Relaxed structures: Pnma Cr3C2(001) on Fm-3m CaTe(100)

5 cells of Cr3C2(001) on 4 of CaTe(100), with [1-10] along [001]; the film is strained by +4.7% and +1.9% in the plane and −2.6% along its normal. The learned potential PET-MAD placed the film on the substrate, for up to three pairs of terminations. DFT then relaxed up to 6 Å on each side of the interface, with the rest of the substrate held and the rest of the film rigid, and the same atoms of each slab alone.

The interface (40 C, 24 Ca, 60 Cr and 24 Te atoms), relaxed in r2SCAN+rVV10:
148
Lattice="4.497 4.497 0 -8.994 8.994 0 0 0 40.96" pbc="T T F"
Te -4.494 4.496 6.565
Te 0.003 4.496 6.565
Te -8.991 8.993 6.565
Te -4.494 8.993 6.565
Ca -2.244 2.248 6.73
Ca -6.741 6.745 6.73
Ca -2.244 6.745 6.73
Ca -6.741 11.242 6.73
Te -2.246 2.25 9.822
Te 2.251 2.25 9.822
Ca -4.49 4.5 9.771
Ca 0.007 4.5 9.771
Te -6.743 6.747 9.822
Te -2.246 6.747 9.822
Ca -8.987 8.997 9.771
Ca -4.49 8.997 9.771
Te 0 0 12.976
Ca -2.248 2.248 12.976
Ca 2.249 2.248 12.976
Te -4.497 4.497 12.976
Te 0 4.497 12.976
Ca -6.746 6.745 12.976
Ca -2.248 6.745 12.976
Te -4.497 8.994 12.976
Ca 0 0 16.156
Te -2.248 2.248 16.156
Te 2.249 2.248 16.156
Ca -4.497 4.497 16.156
Ca 0 4.497 16.156
Te -6.746 6.745 16.156
Te -2.248 6.745 16.156
Ca -4.497 8.994 16.156
Te -0.032 4.549 19.241
Ca -2.234 2.257 19.312
Ca -2.256 6.792 19.339
Ca -6.766 11.213 19.272
Te -4.503 13.451 19.255
Te -4.499 4.534 19.391
Ca -2.292 11.208 19.353
Te -4.522 8.941 19.452
Te 2.199 2.31 22.308
Ca -0.047 4.415 22.302
Ca -0.016 0.076 22.36
Te 2.255 6.717 22.425
Ca -4.27 4.56 22.578
Te -2.143 6.849 22.833
Te -2.448 11.099 22.757
Ca -4.818 8.957 22.868
Cr 1.353 1.929 24.936
Cr -0.447 7.277 25.023
Cr -6.826 8.172 25.03
Cr -1.355 10.062 25.036
Cr -1.165 2.56 25.075
Cr 0.47 4.622 25.127
Cr -2.029 5.289 25.123
Cr -2.957 7.95 25.176
Cr -3.831 10.685 25.171
Cr 4.225 4.38 25.276
C -4.09 4.607 25.268
C -5.944 9.95 25.341
C -5.01 7.316 25.358
C 2.153 3.666 25.48
C 1.246 6.378 25.494
C -0.12 1.462 26.371
C -1.069 4.085 26.364
C -1.934 6.793 26.393
C -2.817 9.51 26.374
C -3.718 12.209 26.423
Cr -4.758 8.878 26.537
Cr -2.988 3.507 26.555
Cr 2.445 5.274 26.609
Cr -3.878 6.164 26.571
Cr -5.651 11.519 26.577
Cr -1.059 8.6 26.948
Cr 0.707 3.194 26.971
Cr -0.192 5.888 27.014
Cr -6.45 6.798 26.994
Cr -7.361 9.53 26.974
C -3.299 4.867 28.136
C -4.19 7.56 28.141
C 3.029 3.971 28.189
C 2.123 6.674 28.18
C -5.08 10.255 28.155
Cr -0.446 1.321 28.427
Cr -1.349 4.003 28.411
Cr -2.247 6.716 28.408
Cr -3.14 9.404 28.411
Cr -4.04 12.115 28.421
Cr 1.381 4.922 28.881
Cr -4.912 5.822 28.876
Cr 0.486 7.62 28.872
Cr -5.804 8.516 28.874
Cr -6.714 11.224 28.875
C 0.339 3.081 29.101
C -0.585 5.762 29.112
C -1.47 8.466 29.098
C -7.752 9.373 29.093
C -2.364 11.164 29.108
Cr -2.002 2.296 30.302
Cr 3.395 4.095 30.302
Cr -2.901 4.994 30.302
Cr -3.801 7.692 30.302
Cr -4.7 10.39 30.302
Cr 0.553 1.647 30.634
Cr -0.347 4.345 30.634
Cr -1.246 7.043 30.634
Cr -7.542 7.943 30.634
Cr -2.145 9.742 30.634
C 1.635 5.007 30.896
C -4.661 5.906 30.896
C 0.735 7.705 30.896
C -5.56 8.604 30.896
C -6.46 11.303 30.896
C -0.444 2.813 31.955
C -1.343 5.511 31.955
C -2.243 8.209 31.955
C -8.539 9.109 31.955
C -3.142 10.908 31.955
Cr 1.521 3.469 32.24
Cr 0.622 6.167 32.24
Cr -5.674 7.067 32.24
Cr -0.277 8.865 32.24
Cr -6.573 9.765 32.24
Cr -2.257 3.709 32.352
Cr 3.139 5.508 32.352
Cr -3.157 6.407 32.352
Cr -4.056 9.106 32.352
Cr -4.956 11.804 32.352
C 1.622 2.002 33.806
C 0.723 4.7 33.806
C -5.573 5.6 33.806
C -0.176 7.398 33.806
C -6.472 8.298 33.806
Cr -0.314 2.856 33.933
Cr -1.213 5.554 33.933
Cr -2.113 8.252 33.933
Cr -8.409 9.152 33.933
Cr -3.012 10.951 33.933
Cr 2.553 3.812 34.247
Cr -3.743 4.711 34.247
Cr 1.654 6.51 34.247
Cr -4.642 7.41 34.247
Cr -5.541 10.108 34.247
C -1.078 1.102 34.425
C -1.977 3.8 34.425
C -2.877 6.498 34.425
C -3.776 9.196 34.425
C -4.675 11.894 34.425

The strained slab of Pnma Cr3C2(001) alone (40 C and 60 Cr atoms), relaxed in r2SCAN+rVV10:
100
Lattice="4.497 4.497 0 -8.994 8.994 0 0 0 23.04" pbc="T T F"
Cr 1.351 1.923 6.811
Cr 0.451 4.621 6.811
Cr -0.448 7.32 6.811
Cr -6.744 8.219 6.811
Cr -1.347 10.018 6.811
Cr -1.123 2.596 6.98
Cr 4.273 4.395 6.98
Cr -2.023 5.294 6.98
Cr -2.922 7.992 6.98
Cr -3.822 10.691 6.98
C 2.166 3.692 7.211
C -4.13 4.592 7.211
C 1.267 6.391 7.211
C -5.029 7.29 7.211
C -5.928 9.988 7.211
C -0.119 1.432 8.18
C -1.018 4.13 8.18
C -1.918 6.828 8.18
C -2.817 9.527 8.18
C -3.717 12.225 8.18
Cr -2.955 3.483 8.377
Cr 2.441 5.282 8.377
Cr -3.855 6.182 8.377
Cr -4.754 8.88 8.377
Cr -5.653 11.578 8.377
Cr 0.743 3.219 8.763
Cr -0.156 5.917 8.763
Cr -6.452 6.816 8.763
Cr -1.055 8.615 8.763
Cr -7.351 9.514 8.763
C 3.05 3.986 9.967
C -3.246 4.886 9.967
C 2.151 6.685 9.967
C -4.145 7.584 9.967
C -5.045 10.282 9.967
Cr -0.418 1.332 10.215
Cr -1.317 4.03 10.215
Cr -2.216 6.729 10.215
Cr -3.116 9.427 10.215
Cr -4.015 12.125 10.215
Cr 1.415 4.94 10.672
Cr -4.881 5.84 10.672
Cr 0.515 7.638 10.672
Cr -5.78 8.538 10.672
Cr -6.68 11.236 10.672
C 0.368 3.092 10.888
C -0.531 5.79 10.888
C -1.431 8.489 10.888
C -7.726 9.388 10.888
C -2.33 11.187 10.888
Cr -1.976 2.311 12.097
Cr 3.42 4.11 12.097
Cr -2.875 5.009 12.097
Cr -3.775 7.707 12.097
Cr -4.674 10.406 12.097
Cr 0.579 1.662 12.429
Cr -0.321 4.36 12.429
Cr -1.22 7.059 12.429
Cr -7.516 7.958 12.429
Cr -2.119 9.757 12.429
C 1.661 5.022 12.691
C -4.635 5.922 12.691
C 0.761 7.72 12.691
C -5.535 8.62 12.691
C -6.434 11.318 12.691
C -0.418 2.828 13.75
C -1.318 5.526 13.75
C -2.217 8.225 13.75
C -8.513 9.124 13.75
C -3.116 10.923 13.75
Cr 1.547 3.484 14.036
Cr 0.648 6.182 14.036
Cr -5.648 7.082 14.036
Cr -0.252 8.881 14.036
Cr -6.547 9.78 14.036
Cr -2.232 3.725 14.147
Cr 3.165 5.523 14.147
Cr -3.131 6.423 14.147
Cr -4.03 9.121 14.147
Cr -4.93 11.819 14.147
C 1.648 2.017 15.601
C 0.749 4.716 15.601
C -5.547 5.615 15.601
C -0.15 7.414 15.601
C -6.446 8.313 15.601
Cr -0.288 2.871 15.728
Cr -1.187 5.57 15.728
Cr -2.087 8.268 15.728
Cr -8.383 9.167 15.728
Cr -2.986 10.966 15.728
Cr 2.579 3.827 16.043
Cr -3.717 4.727 16.043
Cr 1.68 6.525 16.043
Cr -4.616 7.425 16.043
Cr -5.515 10.123 16.043
C -1.052 1.117 16.22
C -1.951 3.815 16.22
C -2.851 6.513 16.22
C -3.75 9.212 16.22
C -4.649 11.91 16.22

The interface (40 C, 24 Ca, 60 Cr and 24 Te atoms), relaxed in r2SCAN+rVV10:
148
Lattice="4.497 4.497 0 -8.994 8.994 0 0 0 40.96" pbc="T T F"
Te -4.494 4.496 6.529
Te 0.003 4.496 6.529
Te -8.991 8.993 6.529
Te -4.494 8.993 6.529
Ca -2.244 2.248 6.694
Ca -6.741 6.745 6.694
Ca -2.244 6.745 6.694
Ca -6.741 11.242 6.694
Ca -4.49 4.5 9.734
Ca 0.007 4.5 9.734
Ca -8.987 8.997 9.734
Ca -4.49 8.997 9.734
Te -2.246 2.25 9.786
Te 2.251 2.25 9.786
Te -6.743 6.747 9.786
Te -2.246 6.747 9.786
Te 0 0 12.94
Ca -2.248 2.248 12.94
Ca 2.249 2.248 12.94
Te -4.497 4.497 12.94
Te 0 4.497 12.94
Ca -6.746 6.745 12.94
Ca -2.248 6.745 12.94
Te -4.497 8.994 12.94
Ca 0 0 16.119
Te -2.248 2.248 16.119
Te 2.249 2.248 16.119
Ca -4.497 4.497 16.119
Ca 0 4.497 16.119
Te -6.746 6.745 16.119
Te -2.248 6.745 16.119
Ca -4.497 8.994 16.119
Ca -6.713 6.787 19.229
Te -0.034 8.92 19.224
Te -0.023 4.455 19.319
Ca -2.313 6.702 19.257
Ca 2.222 6.703 19.326
Te -4.472 9.046 19.316
Ca -6.736 11.239 19.314
Te -0.011 0.018 19.355
Te -6.594 6.807 22.284
Ca -0.188 8.829 22.319
Te -2.473 6.592 22.371
Ca -0.21 4.457 22.481
Te 2.294 2.326 22.595
Ca -8.846 8.99 22.629
Ca -4.415 9.059 22.606
Te 2.123 6.663 22.671
C -0.285 4.509 25.018
C 0.528 1.76 25.107
Cr 1.465 3.527 25.125
Cr 0.599 6.329 25.105
Cr -5.875 7.141 25.088
C -1.143 7.23 25.105
C -7.574 8.102 25.065
Cr -6.69 9.901 25.132
C -2.122 9.873 25.084
Cr -0.311 9.012 25.269
Cr -1.151 2.728 25.438
Cr -1.991 5.475 25.449
Cr -2.864 8.123 25.521
Cr -3.859 10.811 25.544
Cr 4.253 4.514 25.601
C -4.84 8.975 25.62
C -3.023 3.617 25.72
C -3.938 6.312 25.703
C 2.355 5.347 25.769
C -5.746 11.679 25.768
Cr -0.073 4.571 27.027
Cr 0.817 1.899 27.079
Cr -0.956 7.26 27.103
Cr -7.254 8.163 27.082
Cr -1.89 10.002 27.098
Cr 2.446 3.919 27.248
Cr -3.8 4.842 27.244
Cr 1.583 6.628 27.219
Cr -4.721 7.527 27.179
Cr -5.65 10.205 27.228
C -0.035 0.088 27.544
C -0.946 2.795 27.519
C -1.828 5.495 27.518
C -2.741 8.191 27.521
C -3.668 10.871 27.517
C 2.336 2.371 28.564
C 1.429 5.087 28.558
C -4.856 5.997 28.552
C 0.546 7.78 28.562
C -5.75 8.669 28.553
Cr -1.07 1.253 28.843
Cr -1.968 3.946 28.828
Cr -2.872 6.652 28.834
Cr -3.778 9.337 28.836
Cr -4.66 12.031 28.848
Cr 0.577 3.304 29.13
Cr -0.321 5.983 29.129
Cr -6.612 6.898 29.134
Cr -1.218 8.697 29.122
Cr -7.517 9.588 29.128
C -1.743 2.522 30.363
C 3.653 4.321 30.363
C -2.643 5.22 30.363
C -3.542 7.918 30.363
C -4.442 10.617 30.363
Cr 1.647 5.152 30.566
Cr -4.649 6.051 30.566
Cr 0.747 7.85 30.566
Cr -5.549 8.75 30.566
Cr -6.448 11.448 30.566
Cr -0.029 1.594 31.038
Cr -0.929 4.292 31.038
Cr -1.828 6.99 31.038
Cr -2.727 9.688 31.038
Cr -3.627 12.387 31.038
C 0.976 3.427 31.307
C 0.076 6.126 31.307
C -6.22 7.025 31.307
C -0.823 8.824 31.307
C -7.119 9.723 31.307
Cr -2.15 2.388 32.464
Cr 3.246 4.187 32.464
Cr -3.05 5.086 32.464
Cr -3.949 7.784 32.464
Cr -4.848 10.482 32.464
Cr 1.59 2.134 32.926
Cr 0.69 4.832 32.926
Cr -5.606 5.732 32.926
Cr -0.209 7.531 32.926
Cr -6.505 8.43 32.926
C -0.351 1.486 33.038
C -1.25 4.184 33.038
C -2.15 6.882 33.038
C -3.049 9.581 33.038
C -3.948 12.279 33.038
C 1.856 3.722 34.062
C -4.44 4.622 34.062
C 0.957 6.42 34.062
C -5.339 7.32 34.062
C -6.239 10.018 34.062
Cr -0.284 3.006 34.287
Cr -1.183 5.705 34.287
Cr -2.083 8.403 34.287
Cr -8.379 9.302 34.287
Cr -2.982 11.101 34.287
Cr -2.714 3.699 34.431
Cr 2.682 5.498 34.431
Cr -3.614 6.397 34.431
Cr -4.513 9.096 34.431
Cr -5.413 11.794 34.431

The strained slab of Pnma Cr3C2(001) alone (40 C and 60 Cr atoms), relaxed in r2SCAN+rVV10:
100
Lattice="4.497 4.497 0 -8.994 8.994 0 0 0 22.4" pbc="T T F"
C 0.611 1.808 6.537
C -0.289 4.506 6.537
C -1.188 7.204 6.537
C -7.484 8.104 6.537
C -2.088 9.902 6.537
Cr 1.449 3.585 6.671
Cr 0.549 6.284 6.671
Cr -5.747 7.183 6.671
Cr -0.35 8.982 6.671
Cr -6.646 9.881 6.671
Cr -1.08 2.744 6.991
Cr 4.316 4.543 6.991
Cr -1.98 5.443 6.991
Cr -2.879 8.141 6.991
Cr -3.779 10.839 6.991
C -2.996 3.603 7.146
C 2.4 5.402 7.146
C -3.896 6.301 7.146
C -4.795 8.999 7.146
C -5.694 11.697 7.146
Cr 0.842 1.884 8.564
Cr -0.058 4.582 8.564
Cr -0.957 7.28 8.564
Cr -7.253 8.18 8.564
Cr -1.857 9.979 8.564
Cr 2.482 3.929 8.688
Cr -3.813 4.829 8.688
Cr 1.583 6.628 8.688
Cr -4.713 7.527 8.688
Cr -5.612 10.225 8.688
C -0.039 0.091 8.986
C -0.939 2.789 8.986
C -1.838 5.487 8.986
C -2.737 8.186 8.986
C -3.637 10.884 8.986
C 2.361 2.39 10.024
C 1.462 5.089 10.024
C -4.834 5.988 10.024
C 0.563 7.787 10.024
C -5.733 8.686 10.024
Cr -1.05 1.252 10.305
Cr -1.95 3.951 10.305
Cr -2.849 6.649 10.305
Cr -3.748 9.347 10.305
Cr -4.648 12.045 10.305
Cr 0.604 3.304 10.604
Cr -0.296 6.002 10.604
Cr -6.592 6.902 10.604
Cr -1.195 8.701 10.604
Cr -7.491 9.6 10.604
C -1.717 2.529 11.832
C 3.68 4.328 11.832
C -2.616 5.228 11.832
C -3.516 7.926 11.832
C -4.415 10.624 11.832
Cr 1.673 5.159 12.035
Cr -4.623 6.059 12.035
Cr 0.774 7.857 12.035
Cr -5.522 8.757 12.035
Cr -6.421 11.455 12.035
Cr -0.003 1.601 12.507
Cr -0.902 4.299 12.507
Cr -1.801 6.997 12.507
Cr -2.701 9.696 12.507
Cr -3.6 12.394 12.507
C 1.002 3.435 12.776
C 0.103 6.133 12.776
C -6.193 7.032 12.776
C -0.796 8.831 12.776
C -7.092 9.731 12.776
Cr -2.124 2.395 13.934
Cr 3.273 4.194 13.934
Cr -3.023 5.093 13.934
Cr -3.922 7.792 13.934
Cr -4.822 10.49 13.934
Cr 1.616 2.141 14.395
Cr 0.717 4.84 14.395
Cr -5.579 5.739 14.395
Cr -0.183 7.538 14.395
Cr -6.479 8.437 14.395
C -0.324 1.493 14.508
C -1.224 4.191 14.508
C -2.123 6.89 14.508
C -3.022 9.588 14.508
C -3.922 12.286 14.508
C 1.883 3.729 15.531
C -4.413 4.629 15.531
C 0.983 6.428 15.531
C -5.312 7.327 15.531
C -6.212 10.025 15.531
Cr -0.257 3.014 15.757
Cr -1.157 5.712 15.757
Cr -2.056 8.41 15.757
Cr -8.352 9.309 15.757
Cr -2.956 11.108 15.757
Cr -2.688 3.707 15.9
Cr 2.709 5.505 15.9
Cr -3.587 6.405 15.9
Cr -4.487 9.103 15.9
Cr -5.386 11.801 15.9
